Relaxed structures from a DFT study of a Si dangling bond (backed by three Si, a centre of the Pb family) near the interface of SiO2 on Si0.75Ge0.25(110) strained to Si

They can include metastable forms and reference structures, such as a clean host or a free molecule. Learned potentials proposed many of the starting structures, and made any amorphous part.

A reaction's end (Ge24H7O73Si128, charge +1), relaxed in r2SCAN:
232
Lattice="10.8886 0 0 0 11.5491 0 -0.1192 0.8476 31.2664" pbc="T T T"
Si 1.488 4.1 0.534
Si 1.472 0.393 0.606
Si 7.927 2.164 0.607
Si 7.965 6.074 0.609
Si 1.439 7.837 0.64
Si 2.883 6.012 0.665
Si 6.622 0.213 0.842
Si 2.921 2.24 0.766
Si 6.676 4.136 0.825
Si 6.708 8.035 0.825
Si 8.07 9.937 0.781
Si 2.558 9.888 0.916
Si 9.478 2.208 2.442
Si 0.01 4.123 2.449
Si -0.004 0.309 2.513
Si 9.485 6.027 2.45
Ge 0.005 7.961 2.582
Si 9.525 9.933 2.607
Si 4.028 6.045 2.709
Si 4.049 9.904 2.731
Si 5.369 0.276 2.787
Si 4.044 2.191 2.791
Ge 5.411 4.125 2.806
Ge 5.421 7.969 2.793
Si 1.239 0.282 4.545
Si 8.165 2.197 4.467
Si 1.277 4.162 4.486
Si 8.207 6.047 4.495
Si 6.792 0.294 4.631
Ge 2.614 2.208 4.649
Si 2.667 6.044 4.601
Si 1.301 7.942 4.613
Ge 2.635 9.906 4.646
Ge 8.189 9.907 4.604
Si 6.859 4.134 4.659
Si 6.832 7.948 4.683
Si 10.853 0.248 6.514
Ge 9.468 2.174 6.483
Ge -0.019 4.153 6.498
Si 4.08 6.044 6.506
Si 9.499 6.09 6.469
Si 5.459 0.264 6.567
Ge 4.077 2.214 6.596
Si 5.473 4.148 6.557
Si -0.025 7.982 6.555
Si 5.435 7.971 6.576
Si 4.089 9.902 6.568
Si 9.515 9.893 6.583
Ge 8.126 6.064 8.428
Ge 1.346 0.271 8.476
Si 6.792 0.269 8.497
Si 2.702 2.224 8.536
Si 8.126 2.193 8.471
Si 1.336 4.11 8.484
Si 6.776 4.106 8.497
Ge 2.719 6.052 8.477
Si 1.34 7.997 8.481
Si 6.751 8.007 8.53
Si 2.737 9.877 8.503
Si 8.146 9.9 8.5
Si 9.491 2.19 10.397
Si -0.011 4.088 10.414
Si 4.079 6.087 10.435
Ge 9.545 6.064 10.405
Si 0.018 8.021 10.436
Si 9.515 9.901 10.417
Si -0.034 11.822 10.443
Si 4.015 2.204 10.47
Ge 5.419 4.127 10.464
Si 5.431 7.988 10.483
Si 4.038 9.865 10.471
Ge 5.407 11.817 10.451
Si 8.136 2.193 12.327
Si 2.681 2.189 12.4
Si 1.321 4.103 12.356
Si 6.785 4.095 12.419
Ge 2.679 6.066 12.359
Ge 8.136 6.055 12.392
Si 1.311 8.021 12.412
Si 6.747 7.994 12.439
Si 2.709 9.902 12.42
Ge 8.164 9.9 12.391
Si 1.346 11.807 12.364
Si 6.779 11.836 12.407
Si 4.059 2.173 14.31
Ge 9.522 2.218 14.26
Si 5.428 4.074 14.339
Si 0.01 4.152 14.302
Ge 4.103 6.067 14.338
Si 9.533 6.064 14.314
Si 5.421 11.827 14.328
Si -0.026 7.981 14.36
Si 5.428 8.034 14.399
Si 4.034 9.921 14.393
Si 9.489 9.867 14.379
Ge 0.018 11.783 14.354
Si 1.458 4.099 16.162
Ge 8.083 6.054 16.206
Si 2.778 2.168 16.268
Ge 8.204 2.194 16.279
Si 6.743 4.092 16.277
Si 2.729 6.035 16.271
Si 8.083 9.91 16.266
Si 1.353 11.848 16.345
Si 6.758 11.828 16.26
Ge 1.309 7.973 16.369
Si 6.697 8.019 16.392
Si 2.712 9.923 16.38
Si 0.192 4.194 18.083
Si 9.522 5.941 18.065
Si 4.112 2.18 18.222
Si 9.669 2.326 18.191
Si 5.441 4.109 18.248
Si 4.035 5.991 18.212
Si 9.413 9.968 18.178
Si 5.453 11.798 18.218
Si 10.67 7.975 18.26
Si -0.033 11.811 18.276
Si 5.292 7.945 18.368
Si 4.006 9.972 18.384
H 3.184 2.166 19.393
O 8.624 2.753 19.396
O 8.596 5.508 19.366
O 1.05 4.338 19.501
O 6.438 11.739 19.539
O 6.383 4.109 19.61
O 3.101 5.998 19.568
O 8.521 10.096 19.565
O 0.859 11.583 19.643
O 6.103 7.678 19.801
O 3.129 10.264 19.763
Si 7.963 4.131 19.946
Si 1.915 5.343 20.441
Si 0.283 7.926 20.542
Si 7.426 10.863 20.467
Si 1.781 10.646 20.593
O 1.011 6.549 21.026
O 1.081 9.255 21.026
H 9.845 7.963 21.187
Si 6.11 8.198 21.326
O 6.645 9.726 21.315
O 8.279 4.135 21.506
O 8.096 11.895 21.515
O 2.52 4.519 21.681
O 4.63 8.222 22.004
O 1.993 11.463 21.962
O 6.989 7.223 22.3
O 3.136 2.108 22.596
O 4.978 4.004 22.59
Si 3.384 3.7 22.743
Si 7.721 0.846 23.005
O 6.628 2.028 23.009
Si 8.75 4.612 22.953
O 9.201 6.176 23.024
Si 2.118 0.987 23.161
O 10.001 3.737 23.454
Si 8.107 7.285 23.485
O 0.742 1.701 23.636
Si 6.112 3.429 23.609
Si 4.454 8.345 23.608
O 8.424 8.879 23.667
O 9.061 1.289 23.764
O 7.402 4.382 23.845
O 7.04 11.185 23.801
O 3.2 9.272 23.989
Si 10.241 2.301 24.166
O 4.148 6.872 24.232
O 2.957 4.061 24.277
O 5.819 8.949 24.255
Si 7.235 9.726 24.415
O 2.709 11.786 24.477
H 0.396 9.226 24.647
O 0.79 10.075 24.855
O 7.822 6.861 25.048
Si 2.391 10.274 24.97
O 5.37 3.283 25.056
Si 3.921 3.807 25.561
O 10.15 2.539 25.779
Si 3.622 6.699 25.756
O 2.016 6.96 25.84
O 7.587 9.929 25.984
O 10.294 7.169 26.114
O 9.085 4.891 26.326
O 4.015 5.237 26.328
Si 8.817 6.484 26.269
O 3.296 2.686 26.532
O 2.867 10.036 26.512
H 6.655 12.266 26.492
O 4.364 7.841 26.62
Si 9.476 3.445 26.934
Si 0.812 7.046 26.909
Si 6.763 10.899 26.999
O 5.307 10.275 27.229
Si 4.063 9.281 27.288
O 8.138 2.808 27.607
O 8.149 7.036 27.632
O 1.382 1.312 27.776
Si 2.653 2.292 27.94
O 0.88 5.777 27.886
O 1.027 8.317 27.879
O 10.479 3.59 28.205
O 7.477 10.901 28.456
O 9.875 12.039 28.54
O 2.174 3.636 28.715
O 9.692 9.443 28.698
Si 0.792 4.474 28.808
O 3.715 1.483 28.873
O 7.318 4.952 28.908
O 3.831 8.913 28.867
Si 0.545 12.134 28.941
Si 7.463 3.356 28.97
Si 7.428 6.549 28.979
Si 0.364 9.193 29.036
O 5.963 2.774 29.091
O 5.94 7.196 29.091
O 1.131 10.627 29.145
Si 8.938 10.826 29.083
Si 4.757 7.997 29.844
Si 4.792 2.068 29.923
O 8.333 2.942 30.291
O 8.333 6.954 30.278
O 0.672 1.344 30.376
O 0.545 4.872 30.362
O 0.479 8.52 30.506
H 3.253 10.608 30.488
O 3.781 6.962 30.628
O 8.881 10.914 30.694
O 5.417 0.874 30.833
O 4.012 3.095 30.903
O 5.442 9.026 30.896
H 3.851 10.927 30.888
H 5.58 5.041 30.979

A reaction's end (Ge24H7O73Si128, charge +1), relaxed in r2SCAN:
232
Lattice="10.8886 0 0 0 11.5491 0 -0.1192 0.8476 31.2664" pbc="T T T"
Si 1.492 4.113 0.517
Si 1.512 0.283 0.632
Si 7.926 2.162 0.63
Si 7.975 6.071 0.626
Si 2.874 2.207 0.74
Si 2.846 6.054 0.657
Si 1.486 7.953 0.688
Si 6.675 4.136 0.827
Si 2.792 9.889 0.769
Si 8.078 9.939 0.812
Si 6.632 0.215 0.854
Si 6.732 8.031 0.856
Si 9.494 2.206 2.446
Si 0.021 4.122 2.444
Si 0.003 0.305 2.499
Si 9.499 6.023 2.46
Ge 0.013 7.954 2.579
Si 9.543 9.929 2.621
Si 4.017 6.058 2.697
Si 4.039 9.906 2.742
Si 5.358 0.268 2.787
Si 4.023 2.183 2.767
Ge 5.386 4.125 2.795
Ge 5.417 7.982 2.805
Si 1.243 0.274 4.539
Si 8.167 2.202 4.464
Si 1.286 4.161 4.483
Si 8.205 6.039 4.494
Si 6.792 0.302 4.622
Ge 2.615 2.203 4.644
Si 6.847 4.13 4.646
Si 2.669 6.048 4.599
Si 1.303 7.945 4.616
Ge 2.647 9.903 4.647
Ge 8.183 9.908 4.602
Si 6.836 7.941 4.684
Si 10.851 0.248 6.506
Ge 9.47 2.176 6.48
Ge -0.014 4.152 6.494
Si 4.082 6.044 6.503
Si 9.499 6.085 6.468
Si 5.46 0.261 6.562
Ge 4.078 2.211 6.59
Si 5.472 4.146 6.553
Si 5.436 7.972 6.576
Si 10.86 7.981 6.552
Si 4.086 9.901 6.572
Si 9.512 9.893 6.58
Ge 8.126 6.063 8.427
Ge 1.345 0.27 8.471
Si 6.793 0.268 8.493
Si 2.703 2.222 8.532
Si 8.127 2.192 8.468
Si 1.339 4.109 8.481
Si 6.776 4.104 8.493
Ge 2.719 6.053 8.474
Si 1.338 7.997 8.479
Si 6.752 8.006 8.53
Si 2.738 9.876 8.506
Si 8.146 9.9 8.499
Si 9.492 2.189 10.394
Si -0.01 4.088 10.411
Si 4.079 6.087 10.433
Ge 9.545 6.063 10.403
Si 0.019 8.02 10.435
Si 9.516 9.901 10.416
Si -0.033 11.822 10.441
Ge 5.407 11.817 10.448
Si 4.014 2.203 10.468
Ge 5.418 4.126 10.46
Si 5.431 7.989 10.484
Si 4.037 9.865 10.475
Si 8.136 2.194 12.323
Si 2.681 2.189 12.399
Si 1.321 4.104 12.355
Si 6.785 4.096 12.416
Ge 2.68 6.066 12.358
Ge 8.136 6.055 12.39
Si 1.311 8.021 12.411
Si 6.747 7.994 12.441
Si 2.709 9.902 12.424
Ge 8.165 9.9 12.389
Si 1.347 11.807 12.366
Si 6.779 11.836 12.404
Si 4.06 2.173 14.309
Ge 9.522 2.218 14.256
Si 5.43 4.074 14.338
Si 0.009 4.154 14.3
Ge 4.104 6.068 14.339
Si 9.531 6.065 14.315
Si 5.422 11.827 14.327
Si -0.026 7.982 14.359
Si 5.43 8.036 14.403
Si 4.035 9.922 14.396
Si 9.489 9.868 14.379
Ge 0.018 11.783 14.358
Si 1.458 4.101 16.159
Ge 8.082 6.058 16.209
Si 2.78 2.17 16.268
Ge 8.204 2.192 16.274
Si 6.746 4.092 16.276
Si 2.731 6.035 16.273
Si 8.085 9.91 16.268
Si 6.757 11.827 16.261
Ge 1.313 7.974 16.367
Si 6.694 8.022 16.401
Si 2.712 9.927 16.384
Si 1.355 11.852 16.351
Si 0.19 4.194 18.075
Si 9.522 5.943 18.066
Si 4.113 2.186 18.222
Si 9.67 2.324 18.183
Si 5.447 4.111 18.246
Si 4.035 5.989 18.215
Si 9.422 9.971 18.175
Si 5.45 11.802 18.218
Si 10.677 7.976 18.259
Si -0.026 11.815 18.285
Si 5.279 7.952 18.374
Si 3.996 9.98 18.392
H 3.189 2.173 19.397
O 8.623 2.749 19.389
O 8.605 5.508 19.376
O 1.042 4.338 19.5
O 6.439 11.743 19.541
O 6.385 4.112 19.613
O 3.112 5.981 19.582
O 8.53 10.1 19.566
O 0.848 11.592 19.674
O 6.072 7.691 19.823
O 3.119 10.27 19.78
Si 7.967 4.127 19.939
Si 1.912 5.335 20.438
Si 0.284 7.921 20.54
Si 7.436 10.872 20.458
Si 1.771 10.645 20.609
O 1.02 6.548 21.03
O 1.069 9.255 21.052
H 9.845 7.951 21.186
Si 6.098 8.226 21.338
O 6.664 9.74 21.324
O 8.287 4.113 21.502
O 8.11 11.906 21.507
O 2.498 4.495 21.683
O 4.623 8.301 22.036
O 1.975 11.439 22.008
O 6.964 7.239 22.316
O 3.129 2.098 22.64
O 4.967 3.995 22.58
Si 3.374 3.698 22.747
Si 8.744 4.609 22.944
Si 7.717 0.849 22.992
O 6.617 2.021 23.005
O 9.187 6.174 23.01
Si 2.101 0.984 23.187
O 9.994 3.744 23.472
Si 8.098 7.28 23.485
Si 6.106 3.428 23.597
Si 4.482 8.372 23.643
O 0.72 1.69 23.655
O 8.452 8.869 23.671
O 9.051 1.289 23.769
O 7.394 4.38 23.832
O 7.048 11.177 23.784
O 3.257 9.305 24.124
Si 10.222 2.308 24.18
O 4.159 6.883 24.214
O 2.961 4.085 24.28
O 5.859 8.942 24.286
H 0.308 9.678 24.312
Si 7.269 9.73 24.412
O 2.649 11.778 24.529
O 5.371 3.288 25.048
O 7.801 6.843 25.042
O 0.808 9.891 25.104
Si 2.377 10.275 25.056
Si 3.933 3.831 25.558
Si 3.619 6.707 25.731
O 10.129 2.525 25.795
O 2.015 6.949 25.801
O 7.642 9.961 25.974
O 10.269 7.12 26.076
O 4.038 5.262 26.322
Si 8.788 6.459 26.268
O 9.051 4.865 26.351
H 6.703 0.756 26.466
O 3.303 2.719 26.533
O 4.335 7.882 26.577
O 2.802 10.089 26.66
Si 0.79 6.965 26.84
Si 9.45 3.422 26.958
Si 6.786 10.933 26.96
O 5.307 10.32 27.095
Si 4.109 9.296 27.299
O 8.115 2.777 27.622
O 8.145 7.041 27.631
O 1.394 1.336 27.72
O 0.877 5.659 27.761
Si 2.683 2.306 27.942
O 0.982 8.173 27.908
H 1.796 10.464 27.889
O 10.464 3.531 28.231
O 7.448 10.902 28.44
O 9.86 12.008 28.504
O 9.657 9.444 28.677
O 1.164 10.568 28.682
O 3.73 1.461 28.843
O 2.161 3.604 28.751
Si 0.778 4.447 28.801
O 7.362 4.95 28.904
O 3.897 8.946 28.859
Si 0.521 12.177 28.855
Si 7.436 3.351 28.982
Si 7.426 6.549 28.986
Si 0.297 9.099 28.991
O 5.913 2.829 29.056
O 5.925 7.167 29.069
Si 8.895 10.824 29.092
Si 4.8 2.051 29.917
Si 4.783 8.005 29.862
O 8.296 2.909 30.295
O 0.542 4.923 30.327
O 8.327 6.978 30.278
O 0.712 1.105 30.357
O 0.502 8.754 30.521
O 3.765 7.005 30.624
O 8.859 10.917 30.686
O 5.522 0.895 30.781
H 3.558 10.748 30.845
O 3.99 3.046 30.898
O 5.527 9.007 30.878
H 5.59 5.035 30.967

A reaction's end (Ge24H7O73Si128, charge +1), relaxed in r2SCAN:
232
Lattice="10.8886 0 0 0 11.5491 0 -0.1192 0.8476 31.2664" pbc="T T T"
Si 1.484 4.1 0.537
Si 1.474 0.394 0.612
Si 7.926 2.163 0.615
Si 7.964 6.074 0.612
Si 1.438 7.838 0.637
Si 2.879 6.011 0.674
Si 6.62 0.213 0.847
Si 2.92 2.242 0.772
Si 6.676 4.136 0.83
Si 6.707 8.034 0.829
Si 8.069 9.938 0.784
Si 2.557 9.887 0.918
Si 9.477 2.207 2.449
Si -0.005 0.308 2.518
Si 0.008 4.123 2.453
Si 9.483 6.026 2.454
Ge 0.003 7.961 2.581
Si 9.523 9.932 2.611
Si 4.027 6.045 2.716
Si 4.048 9.904 2.734
Si 5.368 0.276 2.792
Si 4.043 2.192 2.797
Ge 5.411 4.125 2.811
Ge 5.42 7.969 2.797
Si 1.238 0.281 4.548
Si 8.164 2.196 4.472
Si 1.275 4.162 4.49
Si 8.205 6.047 4.498
Si 6.791 0.293 4.636
Si 2.665 6.044 4.606
Si 1.299 7.941 4.614
Ge 2.633 9.905 4.648
Ge 8.188 9.906 4.608
Ge 2.612 2.208 4.654
Si 6.858 4.134 4.663
Si 6.83 7.948 4.687
Si 10.852 0.247 6.518
Ge 9.467 2.173 6.487
Ge -0.02 4.152 6.501
Si 4.078 6.043 6.51
Si 9.497 6.089 6.472
Si 5.457 0.263 6.572
Ge 4.076 2.213 6.6
Si 5.471 4.148 6.561
Si 5.433 7.97 6.58
Si 10.862 7.982 6.557
Si 4.088 9.901 6.571
Si 9.513 9.892 6.586
Ge 8.124 6.063 8.431
Ge 1.345 0.27 8.48
Si 6.79 0.267 8.501
Si 2.701 2.223 8.54
Si 8.124 2.192 8.475
Si 1.335 4.109 8.487
Si 6.774 4.104 8.5
Ge 2.717 6.051 8.481
Si 1.339 7.996 8.483
Si 6.75 8.006 8.533
Si 2.735 9.876 8.506
Si 8.145 9.899 8.504
Si 9.489 2.189 10.401
Si -0.013 4.088 10.417
Si 4.077 6.086 10.439
Ge 9.543 6.063 10.408
Si 0.017 8.02 10.438
Si 9.513 9.901 10.42
Si -0.035 11.821 10.446
Si 4.013 2.204 10.474
Ge 5.418 4.126 10.467
Si 5.429 7.987 10.486
Si 4.037 9.864 10.475
Ge 5.405 11.816 10.455
Si 8.134 2.193 12.331
Si 2.679 2.189 12.403
Si 1.319 4.102 12.36
Si 6.784 4.095 12.422
Ge 2.677 6.065 12.362
Ge 8.135 6.054 12.394
Si 1.309 8.02 12.414
Si 6.745 7.994 12.442
Si 2.707 9.901 12.424
Ge 8.163 9.9 12.394
Si 1.345 11.807 12.368
Si 6.778 11.835 12.411
Si 4.058 2.173 14.313
Ge 9.52 2.217 14.264
Si 5.427 4.074 14.341
Si 0.009 4.152 14.306
Ge 4.102 6.067 14.341
Si 9.531 6.064 14.317
Si 5.419 11.827 14.332
Si -0.027 7.982 14.363
Si 5.427 8.034 14.402
Si 4.033 9.921 14.397
Si 9.488 9.867 14.382
Ge 0.017 11.783 14.358
Si 1.458 4.1 16.164
Ge 8.081 6.055 16.208
Si 2.778 2.169 16.272
Ge 8.201 2.193 16.284
Si 6.742 4.092 16.279
Si 2.729 6.035 16.274
Si 8.08 9.91 16.268
Si 1.353 11.849 16.348
Si 6.753 11.827 16.266
Ge 1.31 7.974 16.37
Si 6.695 8.019 16.395
Si 2.713 9.925 16.386
Si 0.192 4.196 18.085
Si 9.522 5.943 18.065
Si 4.111 2.182 18.226
Si 9.667 2.328 18.194
Si 4.035 5.992 18.215
Si 9.412 9.97 18.178
Si 5.449 11.799 18.227
Si 5.442 4.11 18.25
Si 10.671 7.978 18.259
Si -0.035 11.813 18.276
Si 5.292 7.946 18.373
Si 4.001 9.971 18.395
H 3.182 2.171 19.398
O 8.625 2.756 19.401
O 8.597 5.511 19.366
O 1.049 4.339 19.504
O 6.441 11.744 19.543
O 6.384 4.111 19.612
O 3.102 5.997 19.571
O 8.523 10.097 19.566
O 0.853 11.582 19.646
O 6.11 7.679 19.801
O 3.115 10.252 19.773
Si 7.964 4.135 19.948
Si 1.916 5.342 20.443
Si 0.276 7.922 20.542
Si 7.429 10.865 20.469
Si 1.768 10.643 20.598
O 1.013 6.55 21.027
O 1.056 9.259 21.045
H 9.835 7.949 21.182
Si 6.12 8.198 21.327
O 6.646 9.728 21.315
O 8.279 4.142 21.508
O 8.105 11.892 21.518
O 2.519 4.518 21.684
O 4.641 8.216 22.007
O 1.967 11.456 21.975
O 7.007 7.229 22.298
O 3.131 2.105 22.591
O 4.979 3.997 22.587
Si 3.384 3.697 22.743
Si 7.725 0.843 23.007
O 6.639 2.029 23.006
Si 8.75 4.616 22.956
O 9.209 6.176 23.031
Si 2.117 0.989 23.165
O 9.997 3.731 23.453
Si 8.118 7.291 23.49
O 0.74 1.696 23.646
Si 6.115 3.428 23.608
Si 4.467 8.343 23.612
O 8.437 8.887 23.668
O 9.068 1.276 23.771
O 7.399 4.386 23.845
O 7.039 11.183 23.8
O 3.225 9.289 23.984
Si 10.238 2.301 24.173
O 4.152 6.873 24.235
H 0.384 9.643 24.18
O 2.961 4.054 24.278
O 5.835 8.94 24.259
Si 7.244 9.727 24.42
O 2.701 11.775 24.474
O 7.819 6.867 25.047
O 0.824 9.918 24.987
Si 2.406 10.262 24.985
O 5.373 3.272 25.052
Si 3.927 3.803 25.562
O 10.144 2.541 25.784
Si 3.621 6.693 25.757
O 2.018 6.937 25.837
O 7.597 9.937 25.987
O 10.283 7.152 26.121
O 9.057 4.884 26.324
O 4.03 5.233 26.325
Si 8.808 6.482 26.272
O 3.3 2.684 26.534
O 2.886 10.056 26.525
H 6.638 12.262 26.498
O 4.357 7.839 26.624
Si 9.47 3.449 26.939
Si 0.809 7.061 26.895
Si 6.767 10.897 27.007
Si 4.067 9.275 27.301
O 5.324 10.252 27.252
O 8.141 2.8 27.619
O 8.133 7.036 27.632
O 1.381 1.323 27.78
Si 2.652 2.301 27.943
O 0.88 5.803 27.898
O 1.034 8.334 27.862
O 10.48 3.608 28.201
O 7.486 10.911 28.461
O 9.879 12.044 28.548
O 2.175 3.65 28.708
O 9.698 9.448 28.702
Si 0.794 4.493 28.805
O 3.712 1.492 28.879
O 7.324 4.948 28.917
O 3.825 8.906 28.877
Si 0.55 12.14 28.946
Si 7.465 3.353 28.98
Si 7.424 6.547 28.983
Si 0.373 9.198 29.028
O 5.964 2.775 29.101
O 5.934 7.187 29.1
O 1.137 10.633 29.147
Si 8.945 10.829 29.089
Si 4.79 2.072 29.93
Si 4.754 7.992 29.853
O 8.335 2.939 30.301
O 8.331 6.957 30.281
O 0.677 1.349 30.381
O 0.546 4.874 30.364
O 0.492 8.518 30.496
H 3.251 10.613 30.486
O 3.781 6.957 30.64
O 8.884 10.916 30.701
O 5.412 0.876 30.84
O 4.011 3.099 30.91
O 5.441 9.023 30.901
H 3.85 10.923 30.893
H 5.581 5.04 30.983

A reaction's end (Ge24H7O73Si128, charge +1), relaxed in HSE06:
232
Lattice="10.8886 0 0 0 11.5491 0 -0.1192 0.8476 31.2664" pbc="T T T"
Si 1.532 4.108 0.534
Si 1.474 0.331 0.642
Si 7.943 2.211 0.642
Si 7.96 6.073 0.623
Si 2.878 6.061 0.691
Si 1.443 7.891 0.671
Si 2.894 2.195 0.809
Si 6.646 4.15 0.85
Si 6.712 8.043 0.844
Si 2.686 9.883 0.755
Si 8.114 9.911 0.83
Si 6.719 0.221 0.978
Si 0.023 4.128 2.445
Si -0.004 0.315 2.525
Si 9.487 2.211 2.481
Si 9.479 6.021 2.469
Ge 0.011 7.939 2.594
Si 4.016 6.053 2.732
Si 3.987 9.896 2.712
Si 9.558 9.926 2.65
Si 5.32 0.256 2.816
Si 4.036 2.197 2.817
Ge 5.397 4.133 2.84
Ge 5.397 7.989 2.8
Si 8.155 2.201 4.484
Si 1.273 4.166 4.492
Si 8.201 6.043 4.504
Si 1.231 0.276 4.556
Si 6.786 0.293 4.634
Si 2.662 6.047 4.622
Si 1.296 7.942 4.63
Ge 8.18 9.904 4.615
Ge 2.601 2.205 4.671
Si 6.855 4.135 4.682
Si 6.825 7.943 4.681
Ge 2.637 9.905 4.654
Si 10.846 0.244 6.521
Ge 9.464 2.171 6.493
Ge -0.026 4.154 6.502
Si 4.078 6.043 6.516
Si 9.493 6.092 6.473
Si 5.452 0.259 6.572
Ge 4.074 2.213 6.608
Si 5.467 4.149 6.572
Si 5.43 7.971 6.576
Si 10.857 7.983 6.563
Si 4.082 9.899 6.574
Si 9.509 9.891 6.593
Ge 8.12 6.065 8.43
Ge 1.343 0.268 8.479
Si 6.789 0.267 8.497
Si 2.696 2.223 8.544
Si 8.12 2.191 8.477
Si 1.332 4.109 8.486
Si 6.772 4.104 8.504
Ge 2.713 6.053 8.482
Si 1.335 8 8.485
Si 6.744 8.009 8.529
Si 2.736 9.874 8.508
Si 8.14 9.899 8.504
Si 9.487 2.188 10.396
Si -0.015 4.085 10.412
Si 4.075 6.089 10.436
Ge 9.544 6.065 10.403
Si 0.016 8.024 10.436
Si 9.511 9.902 10.416
Si -0.039 11.82 10.442
Ge 5.401 11.816 10.45
Si 4.008 2.204 10.473
Ge 5.413 4.126 10.466
Si 5.427 7.989 10.481
Si 4.034 9.861 10.473
Si 8.132 2.193 12.321
Si 2.674 2.188 12.396
Si 1.318 4.102 12.35
Si 6.783 4.094 12.415
Ge 2.673 6.068 12.356
Ge 8.133 6.055 12.387
Si 1.306 8.025 12.408
Si 6.743 7.994 12.435
Si 2.706 9.902 12.418
Ge 8.16 9.9 12.389
Si 1.344 11.805 12.357
Si 6.776 11.837 12.403
Ge 9.524 2.218 14.249
Si 4.056 2.171 14.299
Si 5.423 4.071 14.327
Si 0.011 4.155 14.294
Ge 4.102 6.069 14.331
Si 9.534 6.066 14.306
Ge 0.017 11.78 14.346
Si 5.417 11.827 14.321
Si -0.027 7.982 14.353
Si 5.426 8.038 14.392
Si 4.032 9.922 14.385
Si 9.486 9.864 14.376
Si 1.463 4.1 16.146
Ge 8.076 6.058 16.191
Si 6.756 11.828 16.249
Si 2.781 2.169 16.254
Ge 8.203 2.194 16.267
Si 6.743 4.09 16.255
Si 2.73 6.036 16.264
Si 8.078 9.911 16.258
Si 1.359 11.85 16.329
Ge 1.306 7.974 16.362
Si 6.692 8.023 16.385
Si 2.711 9.924 16.368
Si 9.519 5.94 18.047
Si 0.194 4.199 18.062
Si 4.119 2.18 18.201
Si 9.676 2.329 18.171
Si 5.45 4.104 18.222
Si 4.043 5.985 18.198
Si 10.657 7.978 18.245
Si 9.412 9.979 18.166
Si 5.451 11.796 18.204
Si -0.028 11.816 18.252
Si 5.287 7.947 18.36
Si 4 9.975 18.37
O 8.606 5.498 19.35
H 3.195 2.174 19.372
O 8.645 2.751 19.386
O 1.048 4.347 19.478
O 6.428 11.728 19.528
O 6.397 4.096 19.576
O 3.117 5.974 19.555
O 8.534 10.127 19.556
O 0.859 11.592 19.62
O 3.124 10.276 19.745
O 6.098 7.688 19.792
Si 7.972 4.123 19.925
Si 1.919 5.342 20.418
Si 0.287 7.929 20.521
Si 7.426 10.87 20.457
Si 1.775 10.654 20.57
O 1.03 6.559 20.995
O 1.079 9.262 20.993
H 9.86 7.956 21.186
Si 6.123 8.199 21.317
O 6.664 9.721 21.302
O 8.269 4.128 21.488
O 8.074 11.907 21.512
O 2.505 4.517 21.665
O 1.968 11.464 21.946
O 4.648 8.226 22.001
O 6.999 7.226 22.293
O 3.094 2.109 22.585
O 4.955 3.978 22.576
Si 3.359 3.694 22.726
Si 8.726 4.601 22.937
Si 7.703 0.836 23.007
O 6.608 2.013 23.03
O 9.19 6.158 23.014
Si 2.086 0.982 23.147
O 9.964 3.718 23.453
Si 8.111 7.275 23.483
O 0.71 1.687 23.63
Si 6.088 3.421 23.601
Si 4.469 8.348 23.602
O 8.437 8.865 23.666
O 9.037 1.274 23.777
O 7.371 4.383 23.818
O 7.033 11.164 23.791
O 3.232 9.296 23.974
Si 10.215 2.289 24.167
O 4.132 6.885 24.227
O 2.939 4.069 24.258
O 5.841 8.923 24.255
Si 7.248 9.712 24.408
O 2.685 11.788 24.462
H 0.445 9.191 24.584
O 0.81 10.034 24.85
O 5.346 3.293 25.049
O 7.843 6.853 25.049
Si 2.403 10.273 24.957
Si 3.897 3.821 25.541
O 10.134 2.534 25.781
Si 3.616 6.717 25.751
O 2.017 6.993 25.852
O 7.607 9.927 25.972
O 10.3 7.141 26.147
O 9.072 4.88 26.339
O 3.994 5.247 26.311
Si 8.819 6.473 26.281
H 6.693 0.723 26.472
O 3.26 2.702 26.509
O 2.889 10.043 26.495
O 4.378 7.85 26.608
Si 9.492 3.446 26.944
Si 0.823 7.048 26.932
Si 6.788 10.904 26.977
O 5.325 10.296 27.201
Si 4.087 9.293 27.272
O 8.14 7.019 27.642
O 8.168 2.817 27.656
O 1.391 1.297 27.809
Si 2.648 2.287 27.921
O 0.946 5.767 27.887
O 1.006 8.307 27.915
O 10.517 3.606 28.192
O 7.485 10.912 28.443
O 9.878 12.041 28.569
O 2.205 3.616 28.733
O 9.679 9.441 28.737
O 3.77 1.492 28.812
Si 0.831 4.475 28.814
O 3.874 8.939 28.848
O 7.297 4.958 28.936
Si 7.507 3.378 29.014
Si 7.426 6.557 28.999
Si 0.549 12.124 28.979
O 5.95 7.213 29.123
Si 0.353 9.187 29.076
Si 8.936 10.83 29.096
O 6.021 2.756 29.167
O 1.112 10.617 29.154
Si 4.786 2.084 29.886
Si 4.787 8.063 29.858
O 8.367 2.983 30.34
O 8.335 6.942 30.297
O 0.679 1.334 30.405
O 0.588 4.872 30.363
O 0.468 8.526 30.543
H 5.197 11.427 30.634
O 3.832 7.066 30.701
O 8.837 10.936 30.702
O 5.534 9.131 30.842
H 3.476 10.74 30.842
O 5.51 12.343 30.762
O 4.047 2.964 30.983
H 5.552 5.025 31.001
